Relaxed structures from a DFT study of SiH3(NMe2) adsorbed on Si(111), with one CH3 on each top Si atom

They can include metastable forms and reference structures, such as a clean host or a free molecule. Learned potentials proposed many of the starting structures, and made any amorphous part.

A slab (C11H45NSi55), relaxed in r2SCAN+rVV10 with the first 27 atoms held:
112
Lattice="11.531 0 0 -5.7655 9.9862 0 0 0 32" pbc="T T F"
H 1.919 1.111 5
H 5.762 1.111 5
H 9.606 1.111 5
H -0.003 4.44 5
H 3.841 4.44 5
H 7.684 4.44 5
H -1.925 7.769 5
H 1.919 7.769 5
H 5.762 7.769 5
Si 1.922 1.11 6.495
Si 5.766 1.11 6.495
Si 9.609 1.11 6.495
Si 0 4.438 6.495
Si 3.844 4.438 6.495
Si 7.687 4.438 6.495
Si -1.922 7.767 6.495
Si 1.922 7.767 6.495
Si 5.766 7.767 6.495
Si 0 0 7.28
Si 3.844 0 7.28
Si 7.687 0 7.28
Si -1.922 3.329 7.28
Si 1.922 3.329 7.28
Si 5.766 3.329 7.28
Si -3.844 6.657 7.28
Si 0 6.657 7.28
Si 3.844 6.657 7.28
Si 0 0.001 9.629
Si 3.843 0 9.628
Si 7.687 0.001 9.629
Si -1.922 3.329 9.629
Si 1.921 3.33 9.629
Si 5.765 3.328 9.629
Si -3.844 6.658 9.629
Si -0.001 6.658 9.629
Si 3.843 6.658 9.629
Si 0 2.22 10.415
Si 3.843 2.218 10.413
Si 7.687 2.22 10.415
Si -1.922 5.548 10.416
Si 1.921 5.549 10.414
Si 5.766 5.547 10.412
Si -3.843 8.876 10.415
Si -0.001 8.877 10.413
Si 3.844 8.878 10.412
Si -0.001 2.219 12.766
Si 3.843 2.218 12.762
Si 7.686 2.22 12.766
Si -1.922 5.547 12.766
Si 1.921 5.547 12.763
Si 5.765 5.546 12.76
Si -3.843 8.877 12.765
Si 0 8.876 12.763
Si 3.842 8.877 12.761
Si 5.764 7.766 13.546
Si 1.922 1.109 13.557
Si 5.764 1.109 13.555
Si 9.609 1.109 13.556
Si 0.001 4.438 13.557
Si 3.844 4.437 13.55
Si 7.687 4.439 13.557
Si -1.92 7.766 13.557
Si 1.922 7.766 13.552
C 1.919 1.103 15.463
C 5.763 1.116 15.462
C 9.609 1.109 15.463
C 0.007 4.445 15.463
C 3.834 4.429 15.453
C 7.685 4.445 15.465
C 5.765 7.747 15.451
C -1.913 7.771 15.463
C 1.924 7.789 15.455
H 6.173 2.051 15.847
H 4.467 3.63 15.845
H 2.823 4.271 15.831
H 0.422 5.379 15.847
H 6.417 6.955 15.824
H 4.761 7.565 15.84
H 0.913 7.664 15.849
H -1.506 8.707 15.849
H 2.313 8.739 15.825
H 2.525 0.282 15.852
H 6.365 0.295 15.857
H 10.204 0.281 15.853
H 0.905 0.985 15.85
H 4.749 1.007 15.852
H 8.595 1.006 15.854
H 2.323 2.037 15.86
H 10.028 2.038 15.853
H 0.61 3.625 15.857
H 8.279 3.618 15.858
H -1.005 4.339 15.859
H 6.67 4.347 15.854
H 4.191 5.376 15.861
H 8.106 5.374 15.852
H -1.303 6.954 15.854
H 2.546 6.994 15.871
H -2.923 7.656 15.859
H 6.122 8.696 15.856
H 5.609 6.297 18.05
H 4.392 8.415 18.051
H 2.194 4.334 18.31
H 0.98 6.46 18.301
H 4.761 4.806 18.48
N 3.57 6.533 18.484
H 2.676 8.43 18.477
C 4.844 5.87 18.709
C 3.637 7.967 18.708
Si 2.115 5.701 18.88
H 5.2 5.974 19.744
H 3.904 8.223 19.744
H 1.862 5.563 20.348

A slab (C11H45NSi55), relaxed in r2SCAN+rVV10 with the first 27 atoms held:
112
Lattice="11.531 0 0 -5.7655 9.9862 0 0 0 32" pbc="T T F"
H 1.919 1.111 5
H 5.762 1.111 5
H 9.606 1.111 5
H -0.003 4.44 5
H 3.841 4.44 5
H 7.684 4.44 5
H -1.925 7.769 5
H 1.919 7.769 5
H 5.762 7.769 5
Si 1.922 1.11 6.495
Si 5.766 1.11 6.495
Si 9.609 1.11 6.495
Si 0 4.438 6.495
Si 3.844 4.438 6.495
Si 7.687 4.438 6.495
Si -1.922 7.767 6.495
Si 1.922 7.767 6.495
Si 5.766 7.767 6.495
Si 0 0 7.28
Si 3.844 0 7.28
Si 7.687 0 7.28
Si -1.922 3.329 7.28
Si 1.922 3.329 7.28
Si 5.766 3.329 7.28
Si -3.844 6.657 7.28
Si 0 6.657 7.28
Si 3.844 6.657 7.28
Si -0.002 0.001 9.628
Si 3.843 0 9.629
Si 7.687 0 9.629
Si -1.923 3.329 9.628
Si 1.922 3.329 9.629
Si 5.766 3.329 9.629
Si -3.845 6.657 9.629
Si -0.001 6.657 9.629
Si 3.843 6.657 9.629
Si -0.001 2.22 10.413
Si 3.844 2.219 10.414
Si 7.688 2.219 10.414
Si -1.922 5.548 10.414
Si 1.922 5.548 10.416
Si 5.766 5.548 10.416
Si -3.845 8.877 10.411
Si 0 8.876 10.412
Si 3.844 8.876 10.415
Si -0.001 2.219 12.762
Si 3.843 2.218 12.763
Si 7.686 2.217 12.763
Si -1.923 5.545 12.765
Si 1.921 5.547 12.766
Si 5.764 5.546 12.767
Si -3.845 8.876 12.76
Si 0.001 8.876 12.761
Si 3.844 8.875 12.766
Si 1.921 1.108 13.549
Si -1.922 7.767 13.546
Si 5.765 1.107 13.553
Si 9.61 1.109 13.555
Si 0 4.437 13.557
Si 3.843 4.436 13.557
Si 7.687 4.435 13.557
Si 1.922 7.766 13.556
Si 5.767 7.765 13.557
C 1.92 1.125 15.452
C 5.784 1.098 15.456
C 9.617 1.111 15.462
C -0.003 4.446 15.463
C 3.848 4.432 15.463
C 7.688 4.43 15.463
C -1.938 7.778 15.45
C 1.923 7.77 15.464
C 5.774 7.768 15.465
H 6.413 0.286 15.827
H 10.223 0.289 15.849
H 0.912 0.979 15.845
H 6.181 2.036 15.848
H 10.03 2.044 15.849
H 2.289 2.081 15.826
H 4.45 3.607 15.849
H 0.402 5.384 15.847
H -2.95 7.607 15.823
H -1.597 8.74 15.838
H 2.561 0.344 15.863
H 4.785 0.957 15.872
H 8.606 1.001 15.857
H 0.604 3.631 15.862
H 8.295 3.61 15.851
H -1.016 4.333 15.853
H 2.836 4.32 15.858
H 6.676 4.311 15.855
H 4.261 5.363 15.856
H 8.094 5.364 15.857
H 2.518 6.943 15.856
H 6.369 6.94 15.853
H -1.293 6.996 15.856
H 0.908 7.67 15.854
H 4.761 7.669 15.86
H 2.342 8.7 15.852
H 6.198 8.697 15.851
H -3.13 8.592 18.05
H -0.69 8.599 18.053
H 2.616 2.545 18.31
H 5.064 2.552 18.286
H 1.759 0.083 18.469
H 5.94 0.098 18.466
N 3.849 0.262 18.475
C -3.123 9.471 18.703
C -0.704 9.48 18.703
Si 3.847 1.938 18.872
H -3.211 9.117 19.741
H -0.612 9.13 19.742
H 3.861 2.225 20.34

A slab (C11H45NSi55), relaxed in r2SCAN+rVV10 with the first 27 atoms held:
112
Lattice="11.531 0 0 -5.7655 9.9862 0 0 0 32" pbc="T T F"
H 1.919 1.111 5
H 5.762 1.111 5
H 9.606 1.111 5
H -0.003 4.44 5
H 3.841 4.44 5
H 7.684 4.44 5
H -1.925 7.769 5
H 1.919 7.769 5
H 5.762 7.769 5
Si 1.922 1.11 6.495
Si 5.766 1.11 6.495
Si 9.609 1.11 6.495
Si 0 4.438 6.495
Si 3.844 4.438 6.495
Si 7.687 4.438 6.495
Si -1.922 7.767 6.495
Si 1.922 7.767 6.495
Si 5.766 7.767 6.495
Si 0 0 7.28
Si 3.844 0 7.28
Si 7.687 0 7.28
Si -1.922 3.329 7.28
Si 1.922 3.329 7.28
Si 5.766 3.329 7.28
Si -3.844 6.657 7.28
Si 0 6.657 7.28
Si 3.844 6.657 7.28
Si 0 0.001 9.629
Si 3.844 0 9.629
Si 7.686 0 9.628
Si -1.922 3.329 9.629
Si 1.921 3.329 9.629
Si 5.766 3.329 9.628
Si -3.843 6.658 9.628
Si 0 6.658 9.629
Si 3.843 6.658 9.628
Si 0 2.219 10.415
Si 3.844 2.219 10.415
Si 7.688 2.218 10.413
Si -1.921 5.548 10.414
Si 1.922 5.548 10.414
Si 5.766 5.548 10.411
Si -3.843 8.877 10.413
Si 0 8.877 10.417
Si 3.843 8.877 10.414
Si 0.001 2.22 12.766
Si 3.844 2.219 12.765
Si 7.689 2.221 12.762
Si -1.921 5.549 12.764
Si 1.922 5.549 12.764
Si 5.768 5.549 12.759
Si -3.843 8.878 12.762
Si 0.001 8.878 12.768
Si 3.844 8.878 12.763
Si 3.847 4.44 13.549
Si 1.923 1.109 13.556
Si 5.768 1.112 13.556
Si 9.61 1.11 13.555
Si 0.001 4.439 13.557
Si 7.689 4.44 13.552
Si -1.921 7.768 13.554
Si 1.925 7.767 13.557
Si 5.766 7.767 13.55
C 1.925 1.106 15.463
C 5.765 1.114 15.464
C 9.61 1.107 15.462
C 0.002 4.436 15.463
C 7.684 4.421 15.456
C 3.856 4.453 15.457
C -1.931 7.757 15.46
C 1.928 7.764 15.465
C 5.767 7.76 15.454
H 9.001 0.288 15.85
H 7.101 3.578 15.83
H 8.699 4.327 15.849
H 4.877 4.39 15.84
H 3.414 5.376 15.835
H -2.539 6.934 15.838
H 5.167 6.937 15.846
H 6.78 7.641 15.844
H 1.318 0.287 15.854
H 5.154 0.298 15.854
H 2.938 0.986 15.852
H 6.776 0.996 15.856
H 10.622 0.987 15.851
H 1.523 2.041 15.856
H 9.207 2.042 15.853
H 5.362 2.052 15.851
H -0.603 3.615 15.852
H 3.286 3.615 15.862
H 1.016 4.321 15.852
H 7.248 5.332 15.871
H -0.406 5.369 15.857
H 1.321 6.944 15.855
H -0.922 7.638 15.858
H 2.942 7.648 15.853
H -2.342 8.686 15.857
H 1.522 8.698 15.857
H 5.363 8.693 15.851
H 5.406 3.836 18.095
H 4.158 5.925 18.11
H -2.746 5.841 18.289
H -3.996 7.947 18.31
H 7.127 3.845 18.502
N 6.203 5.728 18.53
H 4.982 7.433 18.526
C 6.161 4.292 18.745
C 4.921 6.369 18.76
Si 7.65 6.585 18.89
H 5.909 4.026 19.783
H 4.574 6.264 19.799
H -3.594 6.741 20.349

A slab (C11H45NSi55), relaxed in r2SCAN+rVV10 with the first 27 atoms held:
112
Lattice="11.531 0 0 -5.7655 9.9862 0 0 0 32" pbc="T T F"
H 1.919 1.111 5
H 5.762 1.111 5
H 9.606 1.111 5
H -0.003 4.44 5
H 3.841 4.44 5
H 7.684 4.44 5
H -1.925 7.769 5
H 1.919 7.769 5
H 5.762 7.769 5
Si 1.922 1.11 6.495
Si 5.766 1.11 6.495
Si 9.609 1.11 6.495
Si 0 4.438 6.495
Si 3.844 4.438 6.495
Si 7.687 4.438 6.495
Si -1.922 7.767 6.495
Si 1.922 7.767 6.495
Si 5.766 7.767 6.495
Si 0 0 7.28
Si 3.844 0 7.28
Si 7.687 0 7.28
Si -1.922 3.329 7.28
Si 1.922 3.329 7.28
Si 5.766 3.329 7.28
Si -3.844 6.657 7.28
Si 0 6.657 7.28
Si 3.844 6.657 7.28
Si -0.001 0 9.629
Si 3.843 -0.001 9.629
Si 7.686 0 9.629
Si -1.922 3.329 9.629
Si 1.921 3.329 9.629
Si 5.765 3.329 9.629
Si -3.844 6.658 9.628
Si 0 6.658 9.629
Si 3.843 6.658 9.628
Si 0 2.219 10.416
Si 3.844 2.218 10.414
Si 7.688 2.219 10.414
Si -1.921 5.548 10.413
Si 1.922 5.548 10.414
Si 5.766 5.548 10.411
Si -3.844 8.876 10.416
Si 0 8.877 10.417
Si 3.843 8.877 10.414
Si 0 2.218 12.766
Si 3.842 2.217 12.763
Si 7.687 2.217 12.763
Si -1.923 5.546 12.762
Si 1.92 5.547 12.764
Si 5.765 5.547 12.759
Si -3.845 8.874 12.766
Si -0.001 8.876 12.769
Si 3.844 8.875 12.764
Si 3.845 4.438 13.548
Si 7.686 4.436 13.55
Si 1.922 1.107 13.557
Si 5.766 1.11 13.557
Si 9.609 1.108 13.556
Si -0.001 4.438 13.557
Si -1.922 7.764 13.556
Si 1.923 7.766 13.556
Si 5.765 7.764 13.556
C 1.925 1.111 15.464
C 5.769 1.119 15.464
C 9.609 1.112 15.462
C 0.002 4.442 15.464
C 3.862 4.441 15.454
C 7.691 4.454 15.453
C -1.927 7.763 15.462
C 1.927 7.763 15.464
C 5.75 7.764 15.461
H 10.012 2.05 15.85
H 6.176 2.057 15.849
H 4.446 3.6 15.833
H 4.312 5.359 15.836
H 8.105 5.392 15.825
H -2.942 7.653 15.848
H 4.729 7.676 15.837
H 2.532 0.292 15.855
H 6.377 0.302 15.857
H 10.218 0.296 15.855
H 0.913 0.996 15.857
H 4.757 1.004 15.857
H 8.596 0.995 15.852
H 2.332 2.046 15.851
H 0.611 3.625 15.854
H 8.297 3.639 15.853
H -1.01 4.327 15.858
H 2.851 4.36 15.859
H 6.683 4.359 15.86
H 0.408 5.379 15.85
H -1.328 6.941 15.857
H 2.538 6.945 15.851
H 6.326 6.93 15.867
H 0.916 7.644 15.857
H -1.519 8.696 15.855
H 2.332 8.699 15.854
H 6.176 8.689 15.855
H 5.242 3.713 18.116
H 4.074 5.843 18.147
H -3.998 7.727 18.247
H -2.82 5.584 18.343
H 6.967 3.653 18.507
N 6.117 5.571 18.538
H 4.961 7.322 18.539
C 6.022 4.138 18.759
C 4.862 6.262 18.782
Si 7.589 6.389 18.887
H 5.77 3.885 19.8
H 4.527 6.178 19.828
H -3.681 6.599 20.345
